Relaxed crystal structures

GdInBr6 (C2), relaxed in r2SCAN+rVV10:
{"group": "C2", "cell": {"a": 6.927, "b": 11.995, "c": 6.739, "beta": 109.8}, "sites": [["Gd", "2a", 0, 0, 0], ["In", "2a", 0, 0.3323, 0], ["Br", "4c", 0.2347, 0.1733, 0.2526], ["Br", "4c", 0.2358, 0.3341, 0.7551], ["Br", "4c", 0.257, 0.9896, 0.7513]]}

Li3GdN2 (Ia-3), relaxed in r2SCAN+rVV10:
{"group": "Ia-3", "cell": {"a": 10.482}, "sites": [["Li", "48e", 0.1613, 0.4007, 0.1092], ["Gd", "16c", 0.1271, 0.1271, 0.1271], ["N", "8a", 0, 0, 0], ["N", "24d", 0.2567, 0, 0.25]]}

K2LiGdH6 (Fm-3m), relaxed in r2SCAN+rVV10:
{"group": "Fm-3m", "cell": {"a": 8.546}, "sites": [["K", "8c", 0.25, 0.25, 0.25], ["Li", "4b", 0.5, 0.5, 0.5], ["Gd", "4a", 0, 0, 0], ["H", "24e", 0.2561, 0, 0]]}

CsGdO2 (P63/mmc), relaxed in r2SCAN+rVV10:
{"group": "P6_3/mmc", "cell": {"a": 3.572, "c": 13.603}, "sites": [["Cs", "2d", "1/3", "2/3", 0.75], ["Gd", "2a", 0, 0, 0], ["O", "4f", "1/3", "2/3", 0.0839]]}

Li2GdSiN3 (C2/m), relaxed in r2SCAN+rVV10:
{"group": "C2/m", "cell": {"a": 6.728, "b": 9.357, "c": 5.599, "beta": 99.76}, "sites": [["Gd", "4g", 0, 0.2028, 0], ["Li", "8j", 0.1876, 0.3427, 0.5977], ["Si", "4i", 0.1546, 0, 0.6517], ["N", "8j", 0.2675, 0.1579, 0.7548], ["N", "4i", 0.8935, 0, 0.6812]]}

CsRbGdLuO4 (P2/m), relaxed in r2SCAN+rVV10:
{"group": "P2/m", "cell": {"a": 6.025, "b": 3.482, "c": 6.943, "beta": 106.84}, "sites": [["Gd", "1a", 0, 0, 0], ["Lu", "1e", 0.5, 0.5, 0], ["Cs", "1f", 0, 0.5, 0.5], ["Rb", "1g", 0.5, 0, 0.5], ["O", "2m", 0.2857, 0, 0.8315], ["O", "2n", 0.7661, 0.5, 0.8269]]}

CsRbGdLuO4 (Pmma), relaxed in r2SCAN+rVV10:
{"group": "Pmma", "cell": {"a": 13.256, "b": 3.482, "c": 6.025}, "sites": [["Gd", "2a", 0, 0, 0], ["Lu", "2d", 0, 0.5, 0.5], ["Rb", "2e", 0.25, 0, 0.6655], ["Cs", "2f", 0.25, 0.5, 0.1686], ["O", "4i", 0.0846, 0, 0.3422], ["O", "4j", 0.0866, 0.5, 0.8238]]}
